Relaxed surfaces of SrFe2O4 (Cmc21)

Miller indices refer to the conventional cell with roughly a = 8.0 Å, b = 18.6 Å, c = 5.3 Å. A slab's termination, or an adsorbate's site, needn't be the most stable one. Unless it was free, the lattice is the bulk crystal's, which may come from another functional.

A (110) slab (32 Fe, 64 O and 16 Sr atoms), relaxed in r2SCAN with the first 50 atoms held:
112
Lattice="5.256 0 0 0 20.2798 0 0 0 30.1633" pbc="T T F"
O 1.832 2.685 11.996
O 1.832 12.825 11.996
O 1.73 8.004 12.179
O 1.73 18.144 12.179
Fe 2.556 6.358 12.418
Fe 2.556 16.498 12.418
O 4.358 6.553 12.805
O 4.358 16.693 12.805
Sr 2.378 0.12 13.104
Sr 2.378 10.26 13.104
Fe 2.438 3.474 13.541
O 4.298 3.548 13.464
Fe 2.438 13.614 13.541
O 4.298 13.687 13.464
O 1.726 5.184 13.585
O 1.726 15.324 13.585
O 4.354 0.617 14.601
Fe 5.066 2.326 14.644
O 4.354 10.756 14.601
Fe 5.066 12.466 14.644
O 1.67 2.253 14.722
O 1.67 12.393 14.722
Sr 5.006 5.68 15.082
Sr 5.006 15.82 15.082
O 1.73 9.387 15.38
O 1.73 19.527 15.38
Fe 5.184 9.582 15.767
Fe 5.184 19.722 15.767
O 4.358 7.936 16.007
O 4.358 18.076 16.007
O 4.46 3.115 16.189
O 4.46 13.255 16.189
Fe 2.556 8.084 16.414
Fe 2.556 18.224 16.414
O 1.726 6.429 16.469
O 1.726 16.569 16.469
Sr 2.624 1.432 16.916
Sr 2.624 11.572 16.916
O 5.082 0.286 17.411
O 5.082 10.426 17.411
Fe 2.438 5.289 17.743
O 4.298 5.396 17.744
Fe 2.438 15.429 17.743
O 4.298 15.536 17.744
O 1.67 3.592 17.824
Fe 5.066 3.699 17.824
O 1.67 13.732 17.824
Fe 5.066 13.839 17.824
O 2.454 8.702 18.156
O 2.454 18.842 18.156
Sr 4.835 2.759 8.068
O 1.654 6.522 8.114
O 2.034 16.659 8.192
O 4.273 5.189 8.266
Fe 5.15 6.868 8.517
O 4.365 0.383 8.662
O 4.7 8.771 8.673
O 1.893 3.33 8.874
Fe 2.537 5.129 8.933
Fe 2.72 15.131 9.046
O 1.923 13.507 9.157
O 4.522 15.208 9.167
Fe 0.575 16.45 9.267
Sr 2.822 18.861 9.37
Sr 2.46 8.307 9.712
Fe 4.976 10.23 9.942
O 5.09 17.936 9.962
O 1.536 10.494 10.23
O 4.202 11.889 10.181
O 1.67 0.551 10.318
Fe 5.053 0.636 10.338
Fe 2.464 2.238 10.334
O 0.048 6.795 10.336
Fe 2.393 12.157 10.261
O 4.339 2.432 10.41
O 1.934 15.791 10.725
O 2.592 5.503 10.762
Sr 5.212 14.012 11.182
Sr 0.011 4.516 11.405
O 4.234 9.369 11.465
O 4.388 19.814 11.72
Fe 5.179 7.839 11.818
Fe 5.16 18.112 11.818
Sr 0.003 17.889 18.375
O 4.235 2.493 18.932
Sr 0.04 7.485 18.941
Fe 5.248 1 19.135
Fe 5.223 10.972 19.159
O 4.501 12.753 19.211
O 1.881 5.782 19.433
O 1.786 11.135 19.526
O 1.558 15.862 19.518
O 1.778 1.025 19.623
Fe 2.605 9.451 19.835
Fe 2.668 19.693 19.823
O 4.389 9.707 20.125
O 4.471 19.969 20.184
Sr 2.385 13.279 20.274
O 4.283 17.237 20.442
Sr 2.497 3.366 20.518
O 1.775 8.246 20.889
Fe 5.181 15.67 20.893
O 4.298 6.395 21.001
Fe 2.464 6.574 21.044
Fe 2.494 16.615 21.053
O 2.104 18.571 21.192
O 3.592 14.98 21.438
O 4.709 3.418 21.59
Fe 5.212 5.078 21.873
O 1.743 5.271 22.149
Sr 5.185 18.671 22.063
O 1.023 16.314 22.208

A (110) slab (32 Fe, 64 O and 16 Sr atoms), relaxed in r2SCAN with the first 44 atoms held:
112
Lattice="5.256 0 0 0 20.2798 0 0 0 29.1474" pbc="T T F"
Sr 5.252 1.18 11.75
Sr 5.252 11.32 11.75
O 4.354 6.323 12.197
O 4.354 16.463 12.197
Fe 5.184 4.668 12.252
Fe 5.184 14.808 12.252
O 1.832 9.637 12.477
O 1.832 19.777 12.477
O 1.73 4.816 12.66
O 1.73 14.956 12.66
Fe 2.556 3.17 12.899
Fe 2.556 13.31 12.899
O 4.358 3.365 13.286
O 4.358 13.505 13.286
Sr 2.378 7.072 13.585
Sr 2.378 17.212 13.585
O 4.298 0.36 13.945
O 4.298 10.499 13.945
Fe 2.438 0.286 14.022
Fe 2.438 10.426 14.022
O 1.726 1.996 14.066
O 1.726 12.135 14.066
O 4.354 7.568 15.082
Fe 5.066 9.278 15.125
O 4.354 17.708 15.082
Fe 5.066 19.418 15.125
O 1.67 9.205 15.203
O 1.67 19.344 15.203
Sr 5.006 2.492 15.563
Sr 5.006 12.632 15.563
O 1.73 6.199 15.861
O 1.73 16.339 15.861
Fe 5.184 6.394 16.248
Fe 5.184 16.534 16.248
O 4.358 4.748 16.488
O 4.358 14.888 16.488
O 4.46 10.067 16.67
O 4.46 20.207 16.67
Fe 2.556 4.896 16.895
Fe 2.556 15.036 16.895
O 1.726 3.241 16.95
O 1.726 13.381 16.95
Sr 2.624 8.384 17.397
Sr 2.624 18.524 17.397
Fe 5.22 6.077 7.737
O 1.606 6.615 7.697
Fe 5.22 16.217 7.737
O 1.605 16.755 7.697
O 4.464 4.46 7.792
O 4.464 14.601 7.792
Sr 5.071 9.405 8.526
Sr 5.071 19.545 8.526
O 1.796 3.063 8.656
O 1.796 13.203 8.656
Fe 5.246 3.221 8.881
Fe 5.246 13.361 8.881
O 4.454 1.523 9.115
O 4.454 11.663 9.115
O 4.456 7.034 9.151
O 4.456 17.174 9.151
O 1.906 10.118 9.437
O 1.906 20.258 9.437
Fe 2.64 1.724 9.549
Fe 2.64 11.864 9.549
Sr 2.658 5.316 9.627
Sr 2.658 15.456 9.627
O 5.02 4.051 10.522
O 5.02 14.191 10.522
O 1.668 7.368 10.881
Fe 5.067 7.398 10.902
Fe 2.472 9.042 10.864
O 4.352 9.141 10.88
O 1.668 17.508 10.881
Fe 5.067 17.538 10.902
Fe 2.472 19.182 10.864
O 4.352 19.281 10.88
O 2.514 2.156 11.336
O 2.514 12.296 11.336
O 5.142 7.408 17.811
O 5.142 17.548 17.811
Fe 2.439 2.166 18.246
Fe 2.439 12.306 18.245
O 1.724 0.423 18.267
Fe 5.1 0.522 18.283
O 4.296 2.196 18.266
O 1.724 10.563 18.267
Fe 5.1 10.662 18.283
O 4.296 12.336 18.266
O 2.392 5.513 18.625
O 2.392 15.653 18.625
Sr 0.03 4.248 19.521
Sr 0.03 14.388 19.521
Fe 0.012 7.84 19.598
Fe 0.012 17.98 19.598
O 4.534 9.586 19.71
O 4.534 19.726 19.71
O 1.828 2.53 19.996
O 1.826 8.041 20.032
O 1.828 12.67 19.996
O 1.826 18.181 20.032
Fe 2.618 6.343 20.266
Fe 2.618 16.483 20.266
O 4.424 6.501 20.491
O 4.424 16.641 20.491
Sr 2.443 0.159 20.621
Sr 2.443 10.299 20.621
Fe 2.592 3.487 21.411
O 1.836 5.104 21.355
Fe 2.592 13.627 21.411
O 1.836 15.243 21.355
O 4.233 2.949 21.45
O 4.233 13.089 21.45

A (110) slab (32 Fe, 64 O and 16 Sr atoms), relaxed in r2SCAN with the first 48 atoms held:
112
Lattice="5.256 0 0 0 20.2798 0 0 0 29.8035" pbc="T T F"
O 1.832 9.637 11.996
O 1.832 19.777 11.996
O 1.73 4.816 12.179
O 1.73 14.956 12.179
Fe 2.556 3.17 12.418
Fe 2.556 13.31 12.418
O 4.358 3.365 12.805
O 4.358 13.505 12.805
Sr 2.378 7.072 13.104
Sr 2.378 17.212 13.104
Fe 2.438 0.286 13.541
O 4.298 0.36 13.464
Fe 2.438 10.426 13.541
O 4.298 10.499 13.464
O 1.726 1.996 13.585
O 1.726 12.135 13.585
O 4.354 7.568 14.601
Fe 5.066 9.278 14.644
O 4.354 17.708 14.601
Fe 5.066 19.418 14.644
O 1.67 9.205 14.722
O 1.67 19.344 14.722
Sr 5.006 2.492 15.082
Sr 5.006 12.632 15.082
O 1.73 6.199 15.38
O 1.73 16.339 15.38
Fe 5.184 6.394 15.767
Fe 5.184 16.534 15.767
O 4.358 4.748 16.007
O 4.358 14.888 16.007
O 4.46 10.067 16.189
O 4.46 20.207 16.189
Fe 2.556 4.896 16.414
Fe 2.556 15.036 16.414
O 1.726 3.241 16.469
O 1.726 13.381 16.469
Sr 2.624 8.384 16.916
Sr 2.624 18.524 16.916
O 5.082 7.238 17.411
O 5.082 17.378 17.411
Fe 2.438 2.101 17.743
O 4.298 2.208 17.744
Fe 2.438 12.241 17.743
O 4.298 12.348 17.744
O 1.67 0.404 17.824
Fe 5.066 0.511 17.824
O 1.67 10.544 17.824
Fe 5.066 10.651 17.824
Sr 4.933 9.409 8.1
Sr 4.933 19.549 8.1
O 1.981 3.301 8.179
O 1.98 13.441 8.179
O 4.426 1.569 8.538
O 4.426 11.708 8.538
Fe 0.247 3.053 8.649
Fe 0.247 13.193 8.649
O 4.4 7.097 8.703
O 4.401 17.237 8.703
O 1.949 10.133 8.869
O 1.949 20.273 8.869
Fe 2.638 1.781 9.025
Fe 2.637 11.921 9.025
Sr 2.787 5.351 9.535
Sr 2.787 15.491 9.534
O 4.983 4.139 10.015
O 4.983 14.279 10.015
O 1.671 7.414 10.378
Fe 5.055 7.445 10.374
Fe 2.475 9.096 10.366
O 1.671 17.554 10.378
Fe 5.055 17.585 10.374
Fe 2.475 19.236 10.366
O 4.353 9.222 10.453
O 4.353 19.362 10.453
O 2.544 2.187 10.837
O 2.544 12.327 10.837
Sr 5.248 1.231 11.406
Sr 5.248 11.371 11.406
O 4.316 6.329 11.662
O 4.316 16.469 11.662
Fe 5.176 4.691 11.776
Fe 5.176 14.831 11.776
O 2.435 5.519 18.144
O 2.435 15.66 18.143
Sr 0.012 4.528 18.623
Sr 0.012 14.668 18.623
O 4.219 9.404 18.883
O 4.219 19.545 18.883
Fe 5.206 7.86 19.15
Fe 5.206 18 19.15
O 1.717 2.677 19.448
O 1.717 12.817 19.448
O 1.743 8.008 19.607
O 1.743 18.149 19.607
Fe 2.592 6.355 19.822
Fe 2.592 16.496 19.822
O 4.382 6.531 20.067
O 4.382 16.672 20.067
Sr 2.6 10.131 20.516
Sr 2.601 20.27 20.517
O 4.409 3.322 20.672
O 4.409 13.462 20.672
Fe 2.625 3.521 20.945
O 1.865 5.127 20.933
Fe 2.625 13.661 20.945
O 1.865 15.268 20.933
O 5.135 0.564 21.039
Fe 0.424 2.159 21.016
O 5.136 10.704 21.037
Fe 0.425 12.3 21.016
O 1.904 2.085 21.965
O 1.904 12.225 21.964

A (111) slab (48 Fe, 96 O and 24 Sr atoms), relaxed in r2SCAN with the first 66 atoms held:
168
Lattice="9.6061 0 0 2.8758 19.1305 0 0 0 28.5965" pbc="T T F"
Sr 3.857 0.106 11.837
Sr 10.098 9.671 11.837
O 0.86 0.246 11.982
O 2.887 8.197 12
O 7.101 9.811 11.982
O 9.128 17.762 12
Fe 2.073 6.53 12.073
Fe 8.314 16.095 12.073
O 5.793 1.657 12.333
O 2.427 11.222 12.333
Fe 7.154 8.076 12.625
Fe 3.788 17.641 12.625
O 0.989 3.299 12.722
O 7.23 12.864 12.722
O 5.663 4.718 13.038
Sr 8.66 4.908 12.972
O 2.298 14.284 13.038
Sr 5.295 14.473 12.972
Fe 1.071 1.529 13.301
Fe 7.312 11.094 13.301
Fe 5.874 2.98 13.644
O 8.753 7.984 13.552
Fe 2.509 12.546 13.644
O 5.388 17.549 13.552
O 2.852 1.537 13.754
O 1.449 6.153 13.777
Sr 3.991 9.511 13.849
O 9.093 11.102 13.754
O 7.69 15.719 13.777
Sr 10.232 19.077 13.849
O 5.805 7.758 13.857
O 12.046 17.324 13.857
O 7.655 2.771 14.046
O 4.29 12.336 14.046
Fe 5.716 5.982 14.391
Fe 2.351 15.548 14.391
Fe 10.241 7.611 14.589
O 1.595 9.195 14.59
Fe 6.876 17.177 14.589
O 7.836 18.76 14.59
O 9.695 1.07 14.816
Sr 2.553 4.151 14.842
O 6.33 10.635 14.816
Sr 8.794 13.716 14.842
Fe 3.97 1.093 15.145
Fe 10.211 10.658 15.145
O 4.892 2.713 15.204
O 11.133 12.278 15.204
O 7.315 5.65 15.261
O 3.95 15.215 15.261
Fe 8.773 2.545 15.488
Fe 5.408 12.11 15.488
O 9.763 4.102 15.647
O 4.367 5.715 15.634
O 6.398 13.667 15.647
O 10.608 15.28 15.634
Sr 7.222 8.659 16.119
Sr 3.857 18.225 16.119
O 9.617 7.185 16.282
O 4.225 8.799 16.263
O 6.252 16.751 16.282
O 10.466 18.365 16.263
Fe 8.803 5.518 16.355
Fe 5.438 15.083 16.355
O 2.917 0.645 16.615
O 9.158 10.21 16.615
O 3.002 1.117 7.867
O 9.243 10.682 7.867
O 4.013 4.138 8.717
O 8.605 5.796 8.709
Fe 10.344 9.44 8.674
O 10.254 13.703 8.717
O 5.24 15.361 8.709
Fe 6.979 19.005 8.674
Sr 2.363 5.823 8.826
Sr 8.603 15.389 8.826
O 2.09 8.251 8.869
O 8.331 17.816 8.869
Fe 3.724 2.417 9.002
Fe 9.965 11.982 9.002
Fe 8.67 4.151 9.373
Fe 5.305 13.716 9.372
Sr 0.832 0.781 9.59
O 5.17 1.339 9.587
O 0.728 3.496 9.603
O 4.413 7.046 9.586
Sr 7.073 10.346 9.589
O 1.805 10.904 9.587
O 6.969 13.061 9.603
O 10.654 16.611 9.586
O 8.978 8.722 9.792
O 5.613 18.287 9.792
Fe 8.678 6.94 10.139
Fe 3.537 8.48 10.138
Fe 5.313 16.505 10.139
Fe 9.778 18.046 10.138
O 7.904 0.508 10.211
O 4.539 10.073 10.211
O 7.357 3.506 10.439
O 3.992 13.072 10.439
O 2.773 2.044 10.624
Sr 5.372 5.173 10.569
O 9.014 11.609 10.624
Sr 11.613 14.739 10.569
Fe 6.651 1.774 10.663
Fe 3.286 11.339 10.663
Fe 1.881 3.553 11.122
O 10.134 6.319 11.07
Fe 8.122 13.118 11.122
O 6.769 15.885 11.07
O 2.939 5.06 11.331
O 9.18 14.625 11.331
O 7.31 6.699 11.378
O 3.945 16.264 11.378
Fe 4.279 7.061 16.895
Fe 10.52 16.626 16.895
O 7.705 2.271 16.992
O 4.339 11.836 16.992
Sr 5.713 3.917 17.177
Sr 2.348 13.482 17.177
O 2.946 3.721 17.346
O 9.187 13.286 17.346
Fe 7.748 0.501 17.605
Fe 4.383 10.066 17.605
Fe 3.044 1.979 17.949
O 5.87 6.999 17.903
Fe 9.285 11.544 17.949
O 2.505 16.565 17.903
O 8.057 5.126 18.014
Sr 10.715 8.518 18.04
O 4.692 14.692 18.014
Sr 7.35 18.083 18.039
O 9.544 0.517 18.059
O 2.939 6.758 18.128
O 6.179 10.082 18.059
O 9.18 16.323 18.128
O 4.811 1.736 18.417
O 11.052 11.301 18.417
Fe 2.725 4.968 18.754
Fe 8.966 14.533 18.754
Fe 7.419 6.604 18.934
O 8.362 8.226 18.92
Fe 4.054 16.169 18.934
O 4.997 17.791 18.919
Sr 9.309 3.187 19.045
Sr 5.943 12.752 19.045
O 3.39 9.422 19.098
O 9.631 18.987 19.098
Fe 1.05 0.081 19.418
O 1.944 1.614 19.381
Fe 7.29 9.646 19.418
O 8.185 11.179 19.381
Fe 6.179 1.522 19.6
O 1.177 4.89 19.554
Fe 2.813 11.087 19.6
O 7.418 14.455 19.554
O 4.346 4.804 19.747
O 10.587 14.369 19.747
Sr 4.547 7.438 20.055
Sr 10.788 17.003 20.055
O 6.986 3.04 20.227
O 3.621 12.606 20.227
O 6.704 6.067 20.541
O 3.339 15.632 20.541
Fe 5.915 4.455 20.556
O 6.243 9.047 20.575
Fe 2.549 14.021 20.556
O 2.878 18.612 20.575

A (010) slab (16 Fe, 32 O and 8 Sr atoms), relaxed in r2SCAN with the first 28 atoms held:
56
Lattice="5.256 0 0 0 8.0407 0 0 0 32.7698" pbc="T T F"
Sr 2.378 4.02 12.327
O 4.354 2.449 12.465
O 4.354 5.591 12.465
Sr 2.624 0 12.634
O 5.082 0 13.882
Fe 5.184 1.844 14.006
O 1.73 2.277 14.031
O 1.73 5.764 14.031
Fe 5.184 6.197 14.006
Fe 2.556 1.844 15.637
O 4.358 2.277 15.612
O 4.358 5.764 15.612
Fe 2.556 6.197 15.637
O 2.454 0 15.761
Sr 5.252 0 17.009
O 1.726 2.449 17.178
O 1.726 5.591 17.178
Sr 5.006 4.02 17.316
O 4.298 1.689 18.632
O 4.298 6.351 18.632
Fe 2.438 1.732 18.73
Fe 2.438 6.309 18.73
O 1.832 0 18.842
O 4.46 4.02 20.11
Fe 5.066 2.289 20.222
Fe 5.066 5.752 20.222
O 1.67 2.331 20.32
O 1.67 5.71 20.32
O 1.619 1.853 7.843
O 1.619 6.188 7.843
Sr 0.325 4.02 8.006
Sr 0.147 0 8.29
O 4.377 2.264 9.275
O 4.376 5.777 9.275
Fe 2.509 2.248 9.378
Fe 2.509 5.793 9.378
O 2.04 4.02 9.711
O 4.457 0 10.823
O 1.671 1.611 10.948
Fe 5.076 1.729 10.93
Fe 5.076 6.312 10.93
O 1.671 6.429 10.948
O 4.507 1.495 21.805
Sr 2.594 4.07 21.776
O 4.271 6.345 21.799
Sr 2.432 0.041 21.882
O 1.81 2.165 23.404
Fe 5.211 2.171 23.416
Fe 4.937 5.757 23.447
O 1.516 6.073 23.438
O 4.41 3.913 23.47
Fe 3.012 2.778 24.719
O 4.031 6.503 24.802
O 4.324 1.562 24.864
Fe 2.423 5.802 25.024
O 2.347 4.152 25.655

A (131) slab (48 Fe, 96 O and 24 Sr atoms), relaxed in r2SCAN with the first 64 atoms held:
168
Lattice="9.6061 0 0 -0.9787 22.8214 0 0 0 27.1433" pbc="T T F"
Fe 7.335 2.694 11.603
Fe 6.846 14.105 11.603
Sr 4.346 0.475 11.755
Sr 3.857 11.886 11.755
O 1.349 0.551 11.942
Fe 0.913 10.111 11.887
O 0.86 11.962 11.942
Fe 0.423 21.522 11.887
O 4.814 7.897 12.234
O 4.325 19.308 12.234
O 8.257 4.173 12.265
O 7.768 15.583 12.265
Fe 2.532 3.91 12.465
Sr 5.918 5.641 12.469
Fe 2.043 15.321 12.465
Sr 5.429 17.052 12.469
Fe 9.081 7.509 12.738
O 2.512 9.678 12.712
Fe 8.592 18.919 12.738
O 2.023 21.089 12.712
O 6.282 1.727 12.797
O 5.793 13.137 12.797
O 9.171 9.355 12.91
O 8.681 20.766 12.91
O 3.522 5.294 13.197
O 3.033 16.705 13.197
O 1.074 6.874 13.42
O 0.585 18.284 13.42
Fe 4 8.944 13.533
Fe 3.511 20.355 13.533
Fe 1.56 1.245 13.646
Sr 7.356 10.983 13.56
Fe 1.071 12.656 13.646
Sr 6.867 22.394 13.56
O 1.479 3.103 13.773
O 7.733 6.794 13.79
O 0.989 14.514 13.773
O 7.243 18.205 13.79
O 3.342 1.082 14.069
O 4.96 10.412 14.128
O 2.852 12.493 14.069
O 4.471 21.822 14.128
Fe 2.562 6.342 14.384
Fe 2.073 17.752 14.384
Fe 6.363 2.462 14.508
Fe 5.874 13.873 14.508
O 6.152 4.3 14.599
Sr 9.149 4.501 14.609
O 5.663 15.711 14.599
Sr 8.66 15.911 14.609
O 8.145 2.117 14.802
O 7.655 13.527 14.802
O 0.578 0.251 14.878
O 3.376 7.914 14.942
O 0.089 11.662 14.878
O 2.887 19.325 14.942
Fe 4.459 0.149 15.192
Fe 3.97 11.56 15.192
Sr 0.981 9.342 15.345
Sr 0.492 20.752 15.345
Fe 7.643 7.567 15.476
O 7.59 9.417 15.531
Fe 7.154 18.978 15.476
O 7.101 20.828 15.531
O 6.151 5.877 7.79
O 5.666 17.289 7.792
Sr 6.959 3.699 8.262
Sr 6.47 15.11 8.261
Fe 4.593 1.264 8.394
O 4.236 3.023 8.393
Fe 4.103 12.675 8.394
O 3.746 14.434 8.394
O 6.361 1.094 8.535
O 5.872 12.505 8.535
Fe 5.262 6.741 9.021
O 8.253 10.573 8.959
Fe 4.775 18.152 9.022
O 7.764 21.983 8.959
Sr 8.683 8.345 9.175
Sr 8.193 19.755 9.173
O 3.393 0.227 9.284
O 9.062 3.983 9.306
O 2.905 11.637 9.285
O 8.572 15.395 9.306
O 4.006 8.422 9.388
Fe 2.748 9.8 9.391
O 3.516 19.833 9.388
Fe 2.259 21.211 9.391
Fe 7.482 0.129 9.726
Fe 6.993 11.54 9.726
Sr 0.997 2.095 10.031
Sr 0.508 13.507 10.031
Fe 4.315 3.802 10.068
O 4.209 5.639 10.134
O 6.579 7.596 10.083
Fe 3.826 15.213 10.068
O 3.721 17.05 10.135
O 6.092 19.007 10.085
O 1.218 9.198 10.249
O 0.729 20.608 10.249
O 6.092 3.634 10.572
O 5.603 15.045 10.572
Fe 5.376 8.826 10.721
Fe 4.887 20.237 10.721
O 8.348 1.43 10.758
Fe 9.248 4.945 10.839
O 7.858 12.841 10.758
Fe 8.759 16.355 10.839
O 9.249 6.819 11.01
O 5.912 10.567 10.993
O 8.76 18.23 11.01
O 5.423 21.977 10.993
O 1.427 4.617 11.197
Sr 2.409 6.991 11.151
O 0.938 16.026 11.196
Sr 1.919 18.401 11.15
O 3.363 2.734 11.268
O 2.874 14.145 11.269
O 5.347 1.637 15.844
O 4.858 13.047 15.844
Sr 3.163 3.23 15.922
O 2.003 5.412 15.88
Sr 2.674 14.641 15.922
O 1.514 16.822 15.88
Fe 9.284 1.383 16.052
O 9.294 7.042 16.089
Fe 8.794 12.794 16.052
O 8.804 18.453 16.089
Fe 6.235 4.935 16.388
O 6.26 6.781 16.406
Fe 5.745 16.346 16.388
O 5.77 18.191 16.407
O 3.141 10.566 16.561
O 2.652 21.977 16.561
O 0.779 2.716 16.781
O 0.289 14.126 16.781
O 7.842 4.143 17.083
Fe 1.015 6.391 17.146
Sr 4.338 7.967 17.121
O 7.353 15.554 17.083
Fe 0.525 17.802 17.146
Sr 3.849 19.378 17.121
O 8.128 0.621 17.249
O 7.639 12.032 17.249
O 4.914 4.154 17.318
Fe 7.451 10.201 17.261
O 4.424 15.565 17.318
Fe 6.962 21.612 17.262
O 1.883 7.938 17.648
O 1.394 19.349 17.648
Fe -0.128 3.892 17.832
O 5.586 9.992 17.841
Fe -0.618 15.302 17.832
O 5.096 21.402 17.841
O 9.149 9.716 17.95
O 8.66 21.127 17.949
Sr 6.328 2.228 17.97
Sr 5.839 13.639 17.971
Fe 3.959 10.807 18.222
Fe 3.469 22.217 18.222
O 0.647 5.298 18.54
O 0.157 16.708 18.54
Fe 1.141 9.305 18.614
Fe 0.652 20.716 18.614
O 4.871 0.768 19.07
O 4.383 12.178 19.071
O 2.601 10.158 19.186
O 2.111 21.569 19.186
